Relaxed structures: Pnma NaMgF3(010) on Pnma CaTiO3(010)

1 cell of NaMgF3(010) on 1 of CaTiO3(010), with [001] along [001]; the film is strained by +1.8% and +0.0% in the plane and −0.4% along its normal. The learned potential PET-MAD placed the film on the substrate, for up to three pairs of terminations. DFT then relaxed up to 6 Å on each side of the interface, with the rest of the substrate held and the rest of the film rigid, and the same atoms of each slab alone.

The interface (10 Ca, 30 F, 10 Mg, 10 Na, 30 O and 10 Ti atoms), relaxed in r2SCAN+rVV10:
100
Lattice="5.3625 0 0 0 5.4441 0 0 0 50.4" pbc="T T F"
O 3.849 1.16 7.067
O 4.197 3.883 7.064
Ti 5.262 0.09 7.422
Ti 2.783 2.813 7.423
O 1.206 1.425 7.588
O 1.479 4.148 7.59
Ca 2.592 0.178 9.091
Ca 0.092 2.899 9.092
O 3.115 2.633 9.228
O 4.931 5.353 9.228
O 1.131 1.59 10.804
O 1.552 4.312 10.805
Ti 2.668 2.653 11.143
Ti 0.013 5.375 11.145
O 3.813 1.172 11.447
O 4.233 3.894 11.447
O 0.408 0.099 13.014
Ca 5.319 2.497 13.014
O 2.273 2.821 13.014
Ca 2.725 5.219 13.014
O 3.803 1.143 14.615
O 4.24 3.865 14.615
Ti 0 0 14.919
Ti 2.681 2.722 14.919
O 1.122 1.579 15.223
O 1.559 4.302 15.223
Ca 2.637 0.225 16.824
O 3.089 2.623 16.824
Ca 0.044 2.947 16.824
O 4.954 5.345 16.824
O 1.122 1.579 18.425
O 1.559 4.302 18.425
Ti 0 0 18.729
Ti 2.681 2.722 18.729
O 3.803 1.143 19.033
O 4.24 3.865 19.033
O 0.407 0.099 20.626
Ca 5.332 2.501 20.596
O 2.273 2.821 20.626
Ca 2.711 5.223 20.596
O 3.782 1.105 22.223
O 4.261 3.827 22.222
Ti 5.34 0.058 22.551
Ti 2.702 2.78 22.552
O 1.109 1.576 22.837
O 1.572 4.298 22.837
Ca 2.672 0.275 24.307
Ca 0.007 2.997 24.307
O 3.108 2.594 24.414
O 4.934 5.316 24.414
F 1.017 1.709 26.041
F 1.663 4.432 26.042
Mg 5.335 0.03 26.34
Mg 2.706 2.752 26.34
F 3.679 1.059 26.723
F 4.362 3.781 26.724
F 0.478 0.201 28.25
F 2.199 2.922 28.249
Na 5.336 2.474 28.282
Na 2.703 5.196 28.278
F 3.75 1.129 29.783
F 4.288 3.851 29.782
Mg 5.352 0.028 30.145
Mg 2.686 2.751 30.145
F 1.075 1.647 30.512
F 1.599 4.369 30.512
Na 2.612 0.31 32.039
F 3.196 2.584 32.039
Na 0.064 3.032 32.039
F 4.841 5.303 32.039
F 1.08 1.634 33.544
F 1.594 4.354 33.545
Mg 5.359 0.021 33.921
Mg 2.679 2.744 33.921
F 3.761 1.131 34.294
F 4.276 3.855 34.296
F 0.514 0.185 35.802
Na 5.293 2.457 35.802
F 2.16 2.907 35.801
Na 2.742 5.18 35.801
F 3.76 1.132 37.31
F 4.275 3.856 37.306
Mg 5.358 0.023 37.683
Mg 2.678 2.746 37.683
F 1.08 1.635 38.059
F 1.593 4.356 38.058
Na 2.61 0.307 39.557
F 3.187 2.581 39.576
Na 0.064 3.027 39.56
F 4.848 5.299 39.577
F 1.065 1.65 41.097
F 1.609 4.371 41.097
Mg 5.346 0.016 41.479
Mg 2.692 2.74 41.478
F 3.737 1.111 41.833
F 4.3 3.832 41.835
Na 0.095 2.435 43.181
Na 2.577 5.158 43.182
F 0.423 0.207 43.365
F 2.249 2.928 43.364

The strained slab of Pnma NaMgF3(010) alone (30 F, 10 Mg and 10 Na atoms), relaxed in r2SCAN+rVV10:
50
Lattice="5.3625 0 0 0 5.4441 0 0 0 30.72" pbc="T T F"
F 1.161 1.55 6.665
F 1.507 4.27 6.665
Mg 0.069 0.02 7.092
Mg 2.6 2.742 7.092
F 3.881 1.258 7.32
F 4.152 3.98 7.32
Na 5.261 2.529 8.857
Na 2.771 5.254 8.858
F 0.517 0.185 8.964
F 2.152 2.905 8.964
F 3.765 1.154 10.439
F 4.267 3.876 10.437
Mg 5.358 0.04 10.852
Mg 2.675 2.762 10.851
F 1.09 1.636 11.243
F 1.581 4.359 11.242
Na 2.61 0.314 12.74
F 3.194 2.588 12.74
Na 0.063 3.036 12.74
F 4.839 5.307 12.74
F 1.078 1.638 14.245
F 1.592 4.358 14.246
Mg 5.358 0.025 14.622
Mg 2.677 2.748 14.621
F 3.76 1.135 14.995
F 4.274 3.858 14.997
F 0.512 0.189 16.503
Na 5.291 2.461 16.503
F 2.158 2.911 16.502
Na 2.74 5.184 16.502
F 3.759 1.136 18.011
F 4.273 3.86 18.007
Mg 5.357 0.026 18.384
Mg 2.676 2.75 18.384
F 1.078 1.639 18.76
F 1.592 4.36 18.759
Na 2.608 0.31 20.258
F 3.186 2.585 20.277
Na 0.062 3.031 20.261
F 4.846 5.303 20.278
F 1.064 1.654 21.798
F 1.607 4.375 21.798
Mg 5.344 0.02 22.18
Mg 2.69 2.744 22.179
F 3.735 1.115 22.534
F 4.298 3.836 22.536
Na 0.094 2.438 23.882
Na 2.575 5.161 23.883
F 0.422 0.21 24.066
F 2.247 2.932 24.065

The interface (10 Ca, 30 F, 10 Mg, 10 Na, 30 O and 10 Ti atoms), relaxed in r2SCAN+rVV10:
100
Lattice="5.3625 0 0 0 5.4441 0 0 0 50.4" pbc="T T F"
O 3.027 2.587 6.978
O 5.021 5.307 6.978
Ca 2.774 0.259 7.188
Ca 5.277 2.984 7.189
O 1.096 1.595 8.595
O 1.587 4.319 8.595
Ti 0.003 0.055 8.83
Ti 2.682 2.776 8.829
O 3.775 1.091 9.143
O 4.27 3.814 9.142
O 0.396 0.098 10.79
Ca 5.337 2.506 10.815
O 2.286 2.821 10.79
Ca 2.708 5.226 10.816
O 3.803 1.143 12.373
O 4.24 3.865 12.373
Ti 0 0 12.677
Ti 2.681 2.722 12.677
O 1.122 1.579 12.981
O 1.559 4.302 12.981
Ca 2.637 0.225 14.582
O 3.089 2.623 14.582
Ca 0.044 2.947 14.582
O 4.954 5.345 14.582
O 1.122 1.579 16.183
O 1.559 4.302 16.183
Ti 0 0 16.487
Ti 2.681 2.722 16.487
O 3.803 1.143 16.791
O 4.24 3.865 16.791
O 0.408 0.099 18.392
Ca 5.319 2.497 18.392
O 2.273 2.821 18.392
Ca 2.725 5.219 18.392
O 3.808 1.16 19.968
O 4.234 3.882 19.968
Ti 2.68 2.687 20.279
Ti 0.007 5.411 20.28
O 1.127 1.585 20.601
O 1.553 4.307 20.602
Ca 2.609 0.222 22.246
O 3.114 2.621 22.188
Ca 0.074 2.944 22.246
O 4.93 5.343 22.188
O 1.162 1.49 23.761
O 1.519 4.212 23.762
Ti 5.306 0.09 24.032
Ti 2.739 2.812 24.033
O 3.823 1.129 24.376
O 4.221 3.851 24.376
F 0.468 0.105 26.02
Na 5.317 2.509 25.967
F 2.214 2.826 26.02
Na 2.728 5.232 25.967
F 3.755 1.075 27.564
F 4.291 3.798 27.563
Mg 2.696 2.7 27.931
Mg 5.35 5.422 27.931
F 1.088 1.585 28.279
F 1.595 4.307 28.279
Na 2.615 0.246 29.808
F 3.192 2.534 29.821
Na 0.068 2.968 29.807
F 4.854 5.254 29.821
F 1.084 1.59 31.336
F 1.598 4.31 31.338
Mg 2.683 2.7 31.713
Mg 0.001 5.421 31.713
F 3.765 1.087 32.086
F 4.28 3.811 32.089
F 0.518 0.141 33.594
Na 5.297 2.413 33.594
F 2.164 2.863 33.594
Na 2.746 5.136 33.593
F 3.764 1.088 35.102
F 4.279 3.812 35.099
Mg 2.682 2.702 35.475
Mg 0 5.423 35.475
F 1.083 1.591 35.852
F 1.597 4.312 35.851
Na 2.616 0.266 37.357
F 3.2 2.54 37.357
Na 0.069 2.988 37.357
F 4.845 5.259 37.357
F 1.094 1.59 38.858
F 1.589 4.311 38.857
Mg 2.683 2.714 39.242
Mg 0.001 5.435 39.243
F 3.772 1.106 39.65
F 4.272 3.829 39.654
F 0.519 0.136 41.129
F 2.163 2.857 41.129
Na 5.27 2.469 41.227
Na 2.776 5.191 41.225
F 3.884 1.199 42.788
F 4.158 3.923 42.784
Mg 2.607 2.688 43.001
Mg 0.075 5.41 42.999
F 1.168 1.493 43.437
F 1.511 4.213 43.443

The strained slab of Pnma NaMgF3(010) alone (30 F, 10 Mg and 10 Na atoms), relaxed in r2SCAN+rVV10:
50
Lattice="5.3625 0 0 0 5.4441 0 0 0 30.72" pbc="T T F"
F 0.43 0.166 6.655
F 2.256 2.886 6.655
Na 0.107 2.39 6.827
Na 2.579 5.112 6.826
F 3.729 1.044 8.2
F 4.32 3.767 8.198
Mg 2.697 2.688 8.536
Mg 5.353 5.41 8.536
F 1.069 1.6 8.919
F 1.618 4.322 8.918
F 3.191 2.528 10.443
F 4.859 5.248 10.443
Na 2.622 0.252 10.452
Na 0.067 2.973 10.454
F 1.087 1.584 11.961
F 1.601 4.304 11.962
Mg 2.685 2.694 12.337
Mg 0.004 5.415 12.338
F 3.768 1.081 12.71
F 4.283 3.804 12.713
F 0.521 0.135 14.219
Na 5.3 2.407 14.219
F 2.167 2.857 14.218
Na 2.749 5.13 14.218
F 3.767 1.082 15.726
F 4.282 3.806 15.723
Mg 2.684 2.696 16.1
Mg 0.003 5.417 16.1
F 1.086 1.585 16.476
F 1.6 4.306 16.475
Na 2.618 0.26 17.981
F 3.203 2.534 17.981
Na 0.071 2.982 17.982
F 4.848 5.253 17.982
F 1.097 1.584 19.483
F 1.592 4.304 19.482
Mg 2.686 2.708 19.867
Mg 0.004 5.429 19.868
F 3.775 1.1 20.275
F 4.275 3.823 20.279
F 0.522 0.13 21.754
F 2.166 2.851 21.754
Na 2.779 5.184 21.849
Na 5.273 2.463 21.852
F 3.887 1.193 23.413
F 4.161 3.917 23.409
Mg 2.61 2.682 23.626
Mg 0.078 5.403 23.624
F 1.171 1.487 24.061
F 1.514 4.206 24.067

The interface (10 Ca, 30 F, 10 Mg, 10 Na, 30 O and 10 Ti atoms), relaxed in r2SCAN+rVV10:
100
Lattice="5.3625 0 0 0 5.4441 0 0 0 50.4" pbc="T T F"
O 3.027 2.587 7.06
O 5.021 5.307 7.06
Ca 2.774 0.259 7.269
Ca 5.277 2.984 7.27
O 1.096 1.595 8.676
O 1.587 4.319 8.676
Ti 0.003 0.055 8.912
Ti 2.682 2.776 8.911
O 3.775 1.091 9.224
O 4.27 3.814 9.223
O 0.396 0.098 10.871
Ca 5.337 2.506 10.896
O 2.286 2.821 10.871
Ca 2.708 5.226 10.897
O 3.803 1.143 12.454
O 4.24 3.865 12.454
Ti 0 0 12.758
Ti 2.681 2.722 12.758
O 1.122 1.579 13.062
O 1.559 4.302 13.062
Ca 2.637 0.225 14.663
O 3.089 2.623 14.663
Ca 0.044 2.947 14.663
O 4.954 5.345 14.663
O 1.122 1.579 16.264
O 1.559 4.302 16.264
Ti 0 0 16.568
Ti 2.681 2.722 16.568
O 3.803 1.143 16.872
O 4.24 3.865 16.872
O 0.408 0.099 18.473
Ca 5.319 2.497 18.473
O 2.273 2.821 18.473
Ca 2.725 5.219 18.473
O 3.813 1.143 20.048
O 4.232 3.865 20.048
Ti 5.348 0.021 20.364
Ti 2.685 2.745 20.366
O 1.129 1.561 20.68
O 1.554 4.283 20.68
Ca 2.595 0.261 22.295
O 3.145 2.595 22.273
Ca 0.081 2.982 22.295
O 4.896 5.318 22.272
O 1.101 1.479 23.737
O 1.577 4.201 23.737
Ti 5.292 0.152 24.103
Ti 2.748 2.874 24.102
O 3.691 0.994 24.496
O 4.35 3.716 24.495
F 1.849 2.604 25.966
F 0.828 5.325 25.966
Mg 2.753 0.771 26.363
Mg 5.285 3.493 26.363
F 4.282 1.954 26.935
F 3.757 4.677 26.935
F 2.112 0.981 28.224
F 0.564 3.704 28.225
Na 5.281 0.497 28.307
Na 2.756 3.22 28.306
F 4.269 1.912 29.782
F 3.768 4.634 29.783
Mg 2.673 0.796 30.129
Mg 0.002 3.517 30.129
F 1.597 2.412 30.508
F 1.078 5.134 30.507
F 3.196 0.631 32.027
Na 0.064 1.079 32.027
F 4.841 3.35 32.027
Na 2.612 3.801 32.027
F 1.594 2.401 33.533
F 1.08 5.125 33.532
Mg 2.679 0.791 33.908
Mg 5.359 3.512 33.908
F 4.276 1.901 34.284
F 3.761 4.622 34.281
Na 5.293 0.504 35.79
F 2.16 0.954 35.789
Na 2.742 3.227 35.789
F 0.514 3.676 35.789
F 4.275 1.903 37.294
F 3.76 4.623 37.297
Mg 2.678 0.793 37.671
Mg 5.358 3.514 37.671
F 1.593 2.403 38.046
F 1.08 5.126 38.047
Na 0.064 1.074 39.548
Na 2.61 3.798 39.544
F 3.187 0.628 39.564
F 4.848 3.346 39.564
F 1.609 2.418 41.085
F 1.065 5.141 41.085
Mg 2.692 0.786 41.466
Mg 5.346 3.507 41.467
F 4.3 1.879 41.823
F 3.737 4.602 41.821
Na 0.095 0.481 43.168
Na 2.577 3.204 43.17
F 2.249 0.975 43.351
F 0.423 3.698 43.353
